Relaxed point defects in CdIn4As4Se (R3m)

Each is one defect in a periodic cell, named by the atoms that it adds and removes. Nearby atoms may have rearranged, and its site needn't be the most stable one. Unless it was free, the lattice is the bulk crystal's, which may come from another functional.

One Se vacancy (As28Cd7In28Se6, charge +2), relaxed in r2SCAN:
69
Lattice="-8.6385 -7.4811 0 2.1596 -11.2217 0 0 -2.4937 17.6947" pbc="T T T"
Cd -2.152 -11.241 0.041
Cd 2.118 -11.215 0.046
Cd -4.341 -7.48 0.012
Cd -2.132 -3.72 0.045
Cd -3.867 -15.229 0.218
Cd -6.468 -10.69 0.226
Cd -0.465 -7.722 0.216
As -6.477 -18.728 2.63
As -2.143 -11.187 2.626
As -4.327 -7.475 2.618
As -2.201 -3.729 2.632
As -4.336 -14.952 2.701
As -6.479 -11.22 2.708
As 0.005 -7.463 2.699
In -6.478 -16.265 3.502
In -0.001 -12.471 3.506
In -4.266 -12.445 3.501
In -6.461 -8.716 3.55
In -2.171 -8.718 3.541
In -4.321 -5.012 3.545
In -0.045 -4.957 3.502
As -6.482 -16.206 6.149
As -4.32 -12.462 6.147
As -0.005 -4.985 6.147
As -0.003 -12.462 6.151
As -6.484 -8.715 6.184
As -2.167 -8.724 6.177
As -4.322 -4.987 6.18
In -4.321 -17.453 7.023
In -6.473 -13.719 6.989
In -2.153 -13.714 6.997
In -4.318 -9.983 7.006
In 0.009 -9.981 7.003
In -2.152 -6.237 7.008
In -0.003 -2.503 6.994
As -0.004 -2.516 9.649
As -4.322 -17.453 9.679
As -6.476 -13.721 9.653
As -2.143 -13.708 9.653
As -4.319 -9.979 9.657
As 0.005 -9.974 9.663
As -2.173 -6.228 9.661
In -6.473 -18.74 10.473
In -4.292 -14.956 10.483
In -6.468 -11.235 10.486
In -2.152 -11.225 10.489
In -4.314 -7.5 10.492
In -0.008 -7.48 10.474
In -2.154 -3.751 10.518
As -6.484 -18.766 13.171
As -4.266 -14.94 13.181
As -6.485 -11.198 13.155
As -2.178 -11.241 13.156
As -4.291 -7.493 13.161
As -0.044 -7.451 13.175
As -2.161 -3.743 13.183
In -6.471 -16.225 13.538
In -2.122 -16.258 14.017
In -0.04 -12.487 14.012
In -4.349 -12.449 14.01
In -2.155 -8.786 14.012
In -6.426 -8.723 14.012
In 0.025 -4.959 14.01
Se -4.285 -12.468 16.647
Se -0.007 -12.475 16.647
Se -6.522 -8.753 16.648
Se -2.195 -8.692 16.649
Se -0.01 -4.974 16.647
Se -2.137 -16.195 16.651

One Se vacancy (As28Cd7In28Se6, charge -2), loosely relaxed in r2SCAN:
69
Lattice="-8.6385 -7.4811 0 2.1596 -11.2217 0 0 -2.4937 17.6947" pbc="T T T"
As -4.384 -14.914 2.356
As -6.541 -11.213 2.504
As -0.038 -7.443 2.515
As -6.51 -18.67 2.58
As -2.193 -11.188 2.577
As -4.356 -7.484 2.579
As -2.169 -3.729 2.591
In -6.503 -16.156 3.388
In -4.38 -12.466 3.383
In -0.023 -12.454 3.441
In -6.511 -8.751 3.427
In -4.378 -4.957 3.351
In -2.154 -8.702 3.451
In 0.006 -5.005 3.499
As -6.469 -16.197 6.085
As -4.33 -12.476 6.086
As -0.002 -12.455 6.128
As -6.482 -8.73 6.111
As -2.16 -8.721 6.135
As -4.322 -4.984 6.073
As -0.007 -4.977 6.168
In -4.305 -17.459 6.99
In -6.473 -13.731 7.022
In -2.16 -13.726 6.991
In -4.314 -9.993 6.996
In 0.021 -9.965 7.011
In -2.156 -6.244 7.041
In 0.009 -2.484 7.027
As -4.294 -17.467 9.656
As -6.459 -13.743 9.689
As -2.141 -13.738 9.664
As -4.293 -9.992 9.669
As 0.025 -9.981 9.688
As -2.092 -6.268 9.732
As 0.036 -2.487 9.69
In -6.444 -18.704 10.607
In -4.289 -14.996 10.596
In -6.44 -11.255 10.564
In -2.127 -11.256 10.575
In -4.286 -7.495 10.565
In -2.116 -3.754 10.555
In 0.088 -7.543 10.731
As -4.377 -15.026 13.246
As -6.445 -11.277 13.215
As -2.126 -11.239 13.24
As -4.285 -7.485 13.222
As -2.091 -3.739 13.213
As -6.428 -18.611 13.26
As 0.26 -7.654 13.434
In -2.133 -16.17 14.005
In -6.481 -8.78 14.014
In -4.266 -12.547 14.08
In 0.102 -12.458 14.084
In -2.078 -8.711 14.073
In 0.032 -5.107 14.061
In -6.071 -16.434 14.948
Se -2.127 -16.061 16.652
Se -4.578 -12.7 16.708
Se 0.01 -12.115 16.714
Se -2.332 -8.771 16.698
Se -6.503 -8.733 16.657
Se -0.078 -4.915 16.686
Cd -4.475 -17.298 17.319
Cd -6.95 -14.348 17.59
Cd 2.045 -13.615 17.648
Cd -2.16 -13.512 17.639
Cd 0.231 -9.285 17.584
Cd -4.453 -10.179 17.66
Cd -2.223 -6.242 17.656

One Se vacancy (As28Cd7In28Se6, charge -1, atomic moments summing to 0.5 μB), relaxed in r2SCAN:
69
Lattice="-8.6385 -7.4811 0 2.1596 -11.2217 0 0 -2.4937 17.6947" pbc="T T T"
As -4.381 -14.917 2.414
As -6.531 -11.244 2.524
As -0.01 -7.436 2.533
As -6.511 -18.684 2.584
As -2.184 -11.197 2.579
As -4.352 -7.474 2.57
As -2.173 -3.727 2.589
In -6.491 -16.179 3.417
In -4.356 -12.467 3.42
In -6.504 -8.751 3.405
In -2.159 -8.708 3.425
In -4.364 -4.961 3.376
In -0.021 -12.462 3.462
In -0.012 -4.995 3.515
As -6.474 -16.2 6.099
As -4.325 -12.474 6.104
As -0.008 -12.46 6.141
As -6.48 -8.736 6.093
As -2.155 -8.712 6.11
As -4.326 -4.983 6.086
As -0.008 -4.973 6.174
In -4.308 -17.468 6.982
In -6.472 -13.728 7.02
In -2.163 -13.731 7.012
In -4.308 -9.983 6.984
In 0.011 -9.968 7.006
In -2.158 -6.243 7.034
In 0.011 -2.476 7.03
As -4.294 -17.466 9.654
As -6.461 -13.73 9.686
As -2.152 -13.741 9.684
As -4.292 -9.982 9.657
As 0.011 -9.982 9.681
As -2.103 -6.257 9.722
As 0.028 -2.469 9.698
In -6.45 -18.678 10.602
In -4.309 -15.001 10.597
In -2.138 -11.254 10.569
In -6.445 -11.236 10.55
In -4.287 -7.494 10.559
In -2.119 -3.75 10.556
In 0.078 -7.534 10.676
As -6.451 -11.26 13.206
As -2.135 -11.237 13.236
As -4.29 -7.482 13.219
As -2.1 -3.735 13.219
As -6.439 -18.603 13.27
As -4.38 -15.023 13.262
As 0.206 -7.619 13.377
In -2.137 -16.176 14.007
In -6.483 -8.765 14.006
In 0.032 -5.086 14.047
In -4.279 -12.534 14.072
In 0.087 -12.456 14.075
In -2.094 -8.716 14.057
In -6.245 -16.334 14.816
Se -2.184 -16.092 16.653
Se -4.548 -12.642 16.706
Se 0.031 -12.203 16.715
Se -2.225 -8.769 16.694
Se -6.521 -8.696 16.653
Se -0.031 -5.001 16.686
Cd -4.512 -17.297 17.415
Cd -6.791 -14.291 17.606
Cd -2.171 -13.541 17.648
Cd 0.276 -9.468 17.605
Cd 2.087 -13.685 17.658
Cd -4.417 -10.1 17.651
Cd -2.238 -6.24 17.658

One As vacancy (As27Cd7In28Se7, charge -3), relaxed in r2SCAN:
69
Lattice="-8.6385 -7.4811 0 2.1596 -11.2217 0 0 -2.4937 17.6947" pbc="T T T"
As -6.49 -18.695 2.556
As -4.309 -14.97 2.62
As -6.48 -11.208 2.609
As -2.161 -11.21 2.554
As -4.318 -7.473 2.566
As -0.01 -7.495 2.609
As -2.169 -3.742 2.586
In -6.473 -16.226 3.493
In -4.304 -12.474 3.469
In -0.003 -12.47 3.463
In -6.476 -8.713 3.461
In -2.163 -8.74 3.491
In -4.31 -5.007 3.51
In 0.003 -5.003 3.46
As -4.314 -12.472 6.144
As -0.018 -12.472 6.135
As -6.491 -8.72 6.124
As 0.001 -5.005 6.121
As -6.485 -16.22 6.162
As -2.159 -8.739 6.161
As -4.334 -5.013 6.185
In -6.471 -13.727 7.047
In -4.332 -9.979 7.037
In 0 -2.514 6.997
In -4.34 -17.487 7.119
In -2.156 -13.743 7.074
In 0.009 -9.999 7.1
In -2.141 -6.249 7.056
As 0.001 -2.54 9.62
As -2.184 -13.754 9.73
As -6.473 -13.747 9.699
As 0.083 -10.075 9.749
As -4.352 -9.966 9.68
As -2.128 -6.267 9.706
As -4.453 -17.56 9.772
In -4.336 -15.06 10.622
In -6.503 -11.255 10.592
In -2.175 -11.209 10.56
In 0.028 -7.576 10.614
In -4.332 -7.453 10.565
In -2.115 -3.766 10.587
In -6.503 -18.978 11.065
As 0.103 -14.719 13.235
As -2.238 -11.247 13.208
As -6.519 -10.996 13.242
As -4.274 -7.369 13.208
As -4.518 -15.104 13.288
As 0.17 -7.589 13.275
In 0.361 -11.913 13.649
In -6.811 -8.193 13.737
In -2.107 -16.048 13.942
In -2.141 -8.711 13.939
In 0.031 -4.996 13.945
In -4.455 -12.502 13.972
In -6.493 -16.934 14.206
Se 0.026 -12.438 16.481
Se -6.479 -8.7 16.538
Se -2.158 -16.19 16.636
Se -4.318 -12.452 16.647
Se -2.137 -8.728 16.635
Se 0 -4.955 16.641
Se -6.478 -16.192 16.811
Cd -6.484 -21.102 17.607
Cd -2.087 -13.676 17.605
Cd -4.348 -9.922 17.616
Cd -2.153 -6.233 17.642
Cd -4.308 -17.514 17.686
Cd -6.484 -13.667 17.681
Cd 0.002 -10.056 17.68

One As vacancy (As27Cd7In28Se7, charge +1), relaxed in r2SCAN:
69
Lattice="-8.6385 -7.4811 0 2.1596 -11.2217 0 0 -2.4937 17.6947" pbc="T T T"
Cd 1.826 -11.341 0.669
As -4.279 -15.014 2.533
As -0.025 -7.467 2.542
As -6.48 -11.299 2.562
As -2.141 -11.263 2.581
As -4.228 -7.394 2.552
As -2.102 -3.681 2.566
In 0.293 -12.271 3.093
In -4.289 -12.524 3.469
In -2.129 -8.786 3.471
In -0.027 -4.974 3.521
In -4.238 -4.919 3.513
In -6.48 -15.846 3.598
In -6.01 -8.964 3.603
As 0.092 -12.41 5.871
As -4.298 -12.465 6.124
As -2.144 -8.731 6.133
As -4.257 -4.955 6.148
As -6.463 -16.209 6.18
As -6.466 -8.706 6.161
As 0.018 -4.994 6.163
In -2.052 -13.65 6.902
In -4.245 -17.422 7.006
In -6.443 -13.698 7.048
In -4.28 -9.99 7.034
In 0.007 -10.029 6.993
In -2.129 -6.261 7.044
In -0.03 -2.48 6.966
As -2.123 -13.697 9.585
As -0.011 -2.485 9.631
As -4.317 -17.46 9.662
As -6.475 -13.715 9.692
As -4.317 -9.983 9.687
As 0.005 -9.979 9.657
As -2.177 -6.246 9.701
In -6.473 -18.717 10.545
In -4.274 -14.96 10.495
In -6.492 -11.217 10.536
In -2.137 -11.245 10.542
In 0.001 -7.493 10.546
In -2.153 -3.745 10.536
In -4.337 -7.505 10.582
As -6.493 -18.717 13.215
As -4.316 -14.969 13.163
As -6.509 -11.217 13.205
As -2.158 -11.238 13.203
As -0.02 -7.466 13.215
As -2.182 -3.752 13.204
As -4.383 -7.519 13.259
In -6.484 -16.216 14.01
In -4.333 -12.484 14.005
In -2.171 -8.746 14.025
In -2.172 -16.239 14.055
In 0.002 -12.501 14.086
In -0.013 -4.977 14.094
In -6.542 -8.775 14.178
Se -4.37 -12.46 16.641
Se -6.499 -16.199 16.65
Se -2.196 -16.237 16.687
Se -0.009 -12.525 16.733
Se -2.208 -8.771 16.659
Se -0.053 -4.908 16.741
Se -6.738 -8.868 16.84
Cd -4.361 -17.537 17.594
Cd -6.536 -13.69 17.629
Cd -4.425 -9.962 17.625
Cd -0.012 -10.008 17.605
Cd -2.158 -6.29 17.649
Cd -2.237 -13.706 17.671

One As vacancy (As27Cd7In28Se7, charge -1), relaxed in r2SCAN:
69
Lattice="-8.6385 -7.4811 0 2.1596 -11.2217 0 0 -2.4937 17.6947" pbc="T T T"
Cd -2.189 -11.223 0.007
Cd -0.044 -7.482 0.061
As -4.328 -7.473 2.531
As -6.467 -18.7 2.564
As -4.325 -14.981 2.566
As -6.477 -11.227 2.605
As -2.166 -11.215 2.623
As -2.161 -3.731 2.596
As -0.014 -7.471 2.661
In -6.473 -16.232 3.479
In -4.312 -12.501 3.468
In 0.017 -12.466 3.47
In -6.46 -8.732 3.456
In -2.164 -8.734 3.503
In -4.314 -5.001 3.46
In 0.005 -4.978 3.493
As -4.301 -12.482 6.143
As -6.446 -8.739 6.123
As -4.293 -4.999 6.131
As -6.472 -16.228 6.151
As 0.01 -12.474 6.158
As -2.113 -8.749 6.203
As 0.025 -4.984 6.153
In -4.293 -17.477 6.996
In -6.45 -13.74 7.019
In -2.141 -13.747 7.048
In -4.288 -9.995 7.044
In -2.123 -6.242 7.033
In 0.031 -2.492 7.013
In 0.071 -10.026 7.145
As -4.237 -17.469 9.645
As -6.439 -13.781 9.671
As -2.139 -13.749 9.718
As -4.269 -9.985 9.703
As -2.065 -6.214 9.69
As 0.07 -2.537 9.667
As 0.185 -10.101 9.872
In -6.424 -11.311 10.547
In -4.216 -7.461 10.534
In -4.294 -15.024 10.609
In -2.105 -11.253 10.603
In 0.052 -7.554 10.589
In -2.091 -3.722 10.62
In -6.153 -18.872 10.819
As -6.498 -11.164 13.186
As -0.096 -7.485 13.238
As -4.349 -7.32 13.173
As -4.589 -15.181 13.265
As 0.076 -14.635 13.276
As -2.259 -11.294 13.255
In -6.792 -8.459 13.428
In -2.146 -16.014 13.997
In -4.456 -12.611 14.043
In -2.312 -8.75 13.995
In -0.025 -4.935 14.009
In -6.859 -16.688 14.107
In 0.213 -11.922 14.11
Se -6.573 -8.66 16.31
Se -6.527 -16.227 16.708
Se -2.185 -16.187 16.652
Se -4.359 -12.46 16.678
Se -0.026 -12.444 16.72
Se -2.197 -8.715 16.655
Se -0.01 -4.953 16.662
Cd -6.413 -21.111 17.627
Cd -4.349 -17.546 17.628
Cd -4.442 -9.893 17.569
Cd -6.514 -13.716 17.685
Cd -2.169 -6.213 17.666

One As vacancy (As27Cd7In28Se7, charge -2, atomic moments summing to 0.6 μB), relaxed in r2SCAN:
69
Lattice="-8.6385 -7.4811 0 2.1596 -11.2217 0 0 -2.4937 17.6947" pbc="T T T"
Cd -0.034 -7.506 0.025
As -4.321 -7.475 2.55
As -6.478 -18.697 2.569
As -4.315 -14.973 2.595
As -6.479 -11.221 2.601
As -2.163 -11.213 2.596
As -0.011 -7.48 2.635
As -2.163 -3.735 2.586
In -6.471 -16.225 3.486
In -4.308 -12.486 3.471
In 0.008 -12.47 3.47
In -6.466 -8.725 3.455
In -2.161 -8.735 3.498
In -4.308 -5.004 3.479
In 0.004 -4.989 3.477
As -4.3 -12.48 6.145
As 0.005 -12.478 6.148
As -6.456 -8.735 6.118
As 0.023 -4.996 6.138
As -6.469 -16.227 6.155
As -2.127 -8.748 6.181
As -4.298 -5.008 6.151
In -4.3 -17.483 7.041
In -6.452 -13.738 7.036
In -4.299 -9.991 7.041
In -2.121 -6.251 7.045
In 0.029 -2.504 7.006
In -2.141 -13.749 7.058
In 0.05 -10.017 7.12
As 0.047 -2.54 9.644
As -4.328 -17.514 9.687
As -6.451 -13.763 9.689
As -2.153 -13.755 9.721
As -4.304 -9.978 9.691
As -2.088 -6.238 9.699
As 0.13 -10.085 9.807
In -4.266 -7.458 10.545
In -4.307 -15.047 10.606
In -6.453 -11.283 10.579
In -2.137 -11.238 10.58
In 0.045 -7.563 10.608
In -2.094 -3.74 10.601
In -6.307 -18.902 10.917
As -2.272 -11.27 13.229
As -6.507 -11.054 13.221
As -4.31 -7.339 13.186
As -4.559 -15.156 13.269
As 0.094 -14.679 13.255
As 0.052 -7.55 13.265
In -6.829 -8.282 13.594
In 0.239 -11.938 13.943
In -2.127 -16.03 13.968
In -4.474 -12.563 14.006
In -2.228 -8.726 13.964
In 0.015 -4.965 13.978
In -6.679 -16.854 14.124
Se -6.535 -8.675 16.44
Se -2.182 -16.183 16.643
Se -0.019 -12.442 16.626
Se -2.181 -8.719 16.644
Se -6.513 -16.218 16.736
Se -4.355 -12.456 16.66
Se -0.015 -4.948 16.651
Cd -6.455 -21.105 17.632
Cd -4.412 -9.903 17.595
Cd -2.174 -6.217 17.649
Cd -4.341 -17.518 17.66
Cd -6.516 -13.699 17.676
Cd -2.164 -13.697 17.663

One Cd vacancy (As28Cd6In28Se7, charge -2), relaxed in r2SCAN:
69
Lattice="-8.6385 -7.4811 0 2.1596 -11.2217 0 0 -2.4937 17.6947" pbc="T T T"
As -6.48 -18.704 2.275
As -4.346 -14.972 2.606
As -6.479 -11.202 2.603
As -2.147 -11.237 2.604
As -4.335 -7.486 2.602
As 0.013 -7.494 2.599
As -2.157 -3.728 2.606
In -6.476 -16.352 3.404
In -4.316 -12.478 3.439
In 0.121 -12.417 3.403
In -6.583 -8.671 3.404
In -2.155 -8.742 3.435
In -4.315 -4.992 3.437
In 0.012 -5.004 3.437
As -6.481 -16.214 6.105
As -4.322 -12.464 6.126
As 0.01 -12.461 6.103
As -6.49 -8.719 6.104
As -2.158 -8.726 6.128
As -4.325 -4.984 6.128
As -0.003 -4.983 6.128
In -4.322 -17.465 7.004
In -6.475 -13.731 6.99
In -2.142 -13.714 6.986
In -4.323 -9.971 6.988
In 0.015 -9.985 7.004
In -2.157 -6.239 7.002
In 0.007 -2.493 7.003
As -4.324 -17.453 9.678
As -6.479 -13.713 9.667
As -2.155 -13.712 9.664
As -4.326 -9.974 9.667
As 0.001 -9.97 9.678
As -2.165 -6.23 9.677
As -0.002 -2.491 9.676
In -6.474 -18.712 10.58
In -4.31 -14.965 10.562
In -6.475 -11.229 10.574
In -2.155 -11.226 10.558
In -4.317 -7.49 10.565
In 0.005 -7.483 10.564
In -2.152 -3.744 10.578
As -6.477 -18.723 13.234
As -4.319 -14.96 13.224
As -6.497 -11.21 13.229
As -2.157 -11.228 13.22
As -4.325 -7.481 13.225
As 0.004 -7.474 13.224
As -2.144 -3.731 13.232
In -6.474 -16.235 14.083
In -2.136 -16.21 14.088
In -4.329 -12.464 14.084
In -2.151 -8.738 14.079
In -0.003 -12.472 14.169
In -6.46 -8.732 14.176
In 0.008 -5.006 14.175
Se -6.481 -16.205 16.702
Se -2.163 -16.207 16.707
Se 0.141 -12.564 16.736
Se -4.327 -12.456 16.704
Se -6.644 -8.816 16.741
Se -2.156 -8.721 16.701
Se 0.001 -4.797 16.739
Cd -4.308 -17.568 17.671
Cd -6.583 -13.672 17.669
Cd -2.088 -13.645 17.671
Cd -0.009 -10.092 17.664
Cd -4.414 -9.899 17.67
Cd -2.052 -6.179 17.672

One Cd vacancy (As28Cd6In28Se7, charge -1, atomic moments summing to 0.6 μB), relaxed in r2SCAN:
69
Lattice="-8.6385 -7.4811 0 2.1596 -11.2217 0 0 -2.4937 17.6947" pbc="T T T"
As -6.476 -18.723 2.259
As -4.347 -14.981 2.584
As -6.479 -11.207 2.582
As -2.15 -11.24 2.584
As -4.327 -7.484 2.58
As 0.014 -7.502 2.58
As -2.148 -3.731 2.582
In -6.49 -16.348 3.433
In 0.097 -12.4 3.43
In -6.58 -8.653 3.43
In -4.328 -12.467 3.462
In -2.165 -8.73 3.458
In -4.324 -4.976 3.459
In 0.005 -4.992 3.465
As -6.477 -16.218 6.111
As -4.317 -12.466 6.13
As 0.014 -12.46 6.108
As -6.484 -8.719 6.108
As -2.154 -8.726 6.133
As -4.319 -4.982 6.132
As 0.003 -4.986 6.135
In -4.319 -17.46 7.021
In -6.473 -13.729 7.008
In -2.142 -13.71 7.006
In -4.322 -9.969 7.005
In 0.011 -9.981 7.022
In -2.156 -6.236 7.021
In 0.008 -2.488 7.019
As -4.322 -17.454 9.683
As -6.477 -13.715 9.673
As -2.152 -13.711 9.672
As -4.325 -9.973 9.672
As 0.003 -9.969 9.684
As -2.164 -6.23 9.683
As 0 -2.491 9.679
In -6.474 -18.711 10.584
In -4.308 -14.964 10.566
In -6.476 -11.229 10.577
In -2.155 -11.224 10.563
In -4.317 -7.49 10.573
In 0.005 -7.482 10.571
In -2.151 -3.743 10.584
As -6.478 -18.724 13.234
As -4.318 -14.961 13.224
As -6.497 -11.212 13.227
As -2.156 -11.228 13.22
As -4.327 -7.484 13.229
As 0.004 -7.472 13.226
As -2.144 -3.731 13.233
In -6.475 -16.236 14.073
In -2.136 -16.212 14.079
In -4.328 -12.465 14.074
In -2.151 -8.739 14.069
In -0.004 -12.473 14.163
In -6.464 -8.735 14.169
In 0.008 -5.003 14.169
Se -6.482 -16.209 16.698
Se -2.162 -16.212 16.703
Se 0.146 -12.571 16.733
Se -4.326 -12.458 16.699
Se -6.65 -8.821 16.74
Se -2.155 -8.725 16.695
Se 0.002 -4.793 16.738
Cd -4.306 -17.57 17.64
Cd -6.581 -13.677 17.637
Cd -2.088 -13.65 17.64
Cd -0.008 -10.1 17.635
Cd -4.413 -9.902 17.637
Cd -2.049 -6.187 17.637

One In vacancy (As28Cd7In27Se7, charge -3), loosely relaxed in r2SCAN:
69
Lattice="-8.6385 -7.4811 0 2.1596 -11.2217 0 0 -2.4937 17.6947" pbc="T T T"
As -6.488 -18.696 2.58
As -4.326 -14.955 2.57
As -6.484 -11.217 2.575
As -2.168 -11.218 2.583
As -4.325 -7.476 2.573
As -0.003 -7.471 2.573
As -2.161 -3.736 2.582
In -6.476 -16.206 3.466
In -4.324 -12.477 3.471
In 0 -12.474 3.47
In -6.478 -8.733 3.457
In -2.152 -8.729 3.456
In -4.32 -4.989 3.459
In 0.01 -4.992 3.475
As -6.486 -16.204 6.138
As -4.327 -12.464 6.145
As -0.01 -12.463 6.146
As -6.483 -8.717 6.132
As -2.161 -8.72 6.131
As -4.325 -4.986 6.137
As -0.001 -4.976 6.149
In -4.315 -9.973 7.037
In -2.153 -6.238 7.045
In 0.003 -2.485 7.048
In -4.319 -17.456 7.054
In -6.477 -13.722 7.061
In -2.163 -13.726 7.052
In 0.002 -9.976 7.055
As -4.344 -17.439 9.695
As -6.482 -13.735 9.702
As -2.18 -13.724 9.703
As -4.322 -9.965 9.689
As 0.009 -9.967 9.696
As -2.147 -6.24 9.698
As 0.003 -2.468 9.698
In -6.478 -11.244 10.578
In -2.142 -11.225 10.586
In -4.331 -7.463 10.583
In -2.149 -3.742 10.577
In -6.474 -18.704 10.709
In -4.318 -14.971 10.715
In 0.004 -7.493 10.7
As -6.477 -11.213 13.227
As -2.164 -11.224 13.237
As -4.324 -7.445 13.233
As -2.141 -3.731 13.23
As -6.47 -18.318 13.316
As -4.638 -15.138 13.326
As 0.292 -7.679 13.311
In -2.271 -16.105 13.962
In -4.306 -12.616 13.964
In 0.156 -12.397 13.954
In -6.601 -8.666 13.954
In -2.06 -8.653 13.958
In 0.011 -5.152 13.951
Se -6.482 -16.208 16.464
Se -0.005 -12.448 16.649
Se -6.482 -8.705 16.647
Se -2.149 -8.734 16.649
Se 0.016 -4.991 16.644
Se -2.17 -16.211 16.652
Se -4.345 -12.473 16.654
Cd -4.45 -17.376 17.623
Cd -6.483 -13.871 17.631
Cd -2.165 -13.712 17.638
Cd -4.324 -9.972 17.629
Cd 0.129 -9.897 17.628
Cd -2.152 -6.233 17.637
Cd -0.002 -2.489 17.634

One In vacancy (As28Cd7In27Se7, charge -2, atomic moments summing to 0.6 μB), loosely relaxed in r2SCAN:
69
Lattice="-8.6385 -7.4811 0 2.1596 -11.2217 0 0 -2.4937 17.6947" pbc="T T T"
As -6.488 -18.695 2.588
As -4.325 -14.954 2.574
As -6.483 -11.22 2.579
As -2.166 -11.217 2.592
As -4.324 -7.476 2.58
As -0.002 -7.468 2.578
As -2.16 -3.736 2.589
In -6.477 -16.202 3.465
In -4.324 -12.476 3.472
In 0 -12.474 3.473
In -6.477 -8.734 3.453
In -2.151 -8.727 3.456
In -4.32 -4.987 3.457
In 0.009 -4.988 3.478
As -6.488 -16.204 6.134
As -4.327 -12.466 6.145
As -0.014 -12.464 6.149
As -6.483 -8.722 6.128
As -2.162 -8.719 6.131
As -4.322 -4.987 6.133
As -0.002 -4.974 6.152
In -4.32 -17.457 7.025
In -6.479 -13.722 7.048
In -2.168 -13.73 7.045
In -4.316 -9.974 7.026
In -0.001 -9.976 7.038
In -2.153 -6.237 7.037
In 0.002 -2.48 7.04
As -4.335 -17.442 9.669
As -6.489 -13.736 9.693
As -2.182 -13.725 9.704
As -4.321 -9.965 9.681
As 0 -9.964 9.683
As -2.146 -6.238 9.693
As 0.003 -2.467 9.699
In -6.476 -11.243 10.563
In -2.149 -11.225 10.575
In -4.33 -7.463 10.57
In -2.154 -3.741 10.57
In -6.474 -18.682 10.662
In -4.33 -14.979 10.684
In -0.004 -7.493 10.691
As -6.504 -11.215 13.215
As -2.182 -11.232 13.228
As -4.293 -7.441 13.222
As -2.134 -3.72 13.224
As -6.456 -18.381 13.284
As -4.631 -15.141 13.301
As 0.315 -7.693 13.298
In -2.27 -16.103 13.984
In -4.345 -12.592 14.006
In 0.104 -12.384 14.006
In -6.545 -8.654 13.998
In -2.047 -8.651 13.979
In -0.004 -5.157 13.985
Se -6.473 -16.214 16.439
Se -2.166 -16.208 16.655
Se -4.348 -12.479 16.669
Se 0 -12.439 16.671
Se -6.478 -8.702 16.664
Se -2.145 -8.734 16.653
Se 0.019 -4.999 16.655
Cd -4.451 -17.363 17.635
Cd -6.485 -13.891 17.643
Cd -4.318 -9.97 17.643
Cd 0.14 -9.879 17.639
Cd -2.153 -6.236 17.65
Cd 0.001 -2.496 17.649
Cd -2.163 -13.714 17.655

One interstitial Se atom (As28Cd7In28Se8, charge -2), relaxed in r2SCAN:
71
Lattice="-8.6385 -7.4811 0 2.1596 -11.2217 0 0 -2.4937 17.6947" pbc="T T T"
Cd 2.009 -11.3 0.024
Cd -6.475 -11.078 0.015
Cd -1.967 -11.08 0.029
Cd -4.345 -7.708 0.03
Cd -0.206 -7.364 0.033
Cd -2.06 -3.825 0.014
Cd -4.344 -14.968 0.091
As -6.522 -18.712 2.632
As -4.327 -14.96 2.647
As -6.481 -11.171 2.624
As -2.154 -11.178 2.633
As -4.311 -7.501 2.634
As -0.044 -7.489 2.636
As -2.142 -3.757 2.625
In -4.315 -12.443 3.442
In -6.505 -16.223 3.462
In -0.019 -12.489 3.485
In -6.488 -8.703 3.5
In -4.297 -5.011 3.459
In 0.026 -4.998 3.465
In -2.168 -8.729 3.559
As -6.487 -16.207 6.126
As -4.322 -12.474 6.105
As 0 -12.463 6.134
As -4.323 -4.987 6.124
As 0.007 -4.982 6.11
As -6.489 -8.709 6.153
As -2.183 -8.721 6.189
In -4.316 -17.448 7.035
In -6.481 -13.718 6.991
In -2.146 -13.718 6.984
In -4.339 -10.006 7.005
In -0.002 -9.973 7.001
In -2.144 -6.217 7
In 0.004 -2.508 6.996
As -6.491 -13.706 9.631
As -2.136 -13.713 9.621
As -4.333 -10.012 9.638
As -0.011 -9.964 9.636
As -2.132 -6.23 9.635
As -0.011 -2.523 9.634
As -4.317 -17.454 9.668
In -6.502 -18.738 10.49
In -4.307 -14.928 10.493
In -2.151 -11.234 10.523
In -4.274 -7.516 10.477
In -6.486 -11.233 10.559
In 0.019 -7.492 10.552
In -2.158 -3.761 10.551
As -6.564 -18.741 13.089
As -4.298 -14.858 13.089
As -4.245 -7.525 13.076
As -2.155 -11.213 13.17
As -6.516 -11.13 13.207
As 0.094 -7.495 13.204
As -2.21 -3.813 13.199
In -4.346 -12.423 13.947
In -0.012 -12.532 13.952
In -2.102 -8.714 13.957
In 0.01 -4.996 14.002
In -6.374 -16.251 14.155
In -2.218 -16.263 14.163
In -6.486 -8.639 14.154
Se -4.293 -17.463 15.259
Se -4.23 -12.604 16.603
Se 0.073 -12.303 16.603
Se -2.349 -8.749 16.607
Se -0.012 -5 16.629
Se -6.806 -16.006 16.84
Se -1.818 -16.006 16.845
Se -6.528 -9.117 16.842
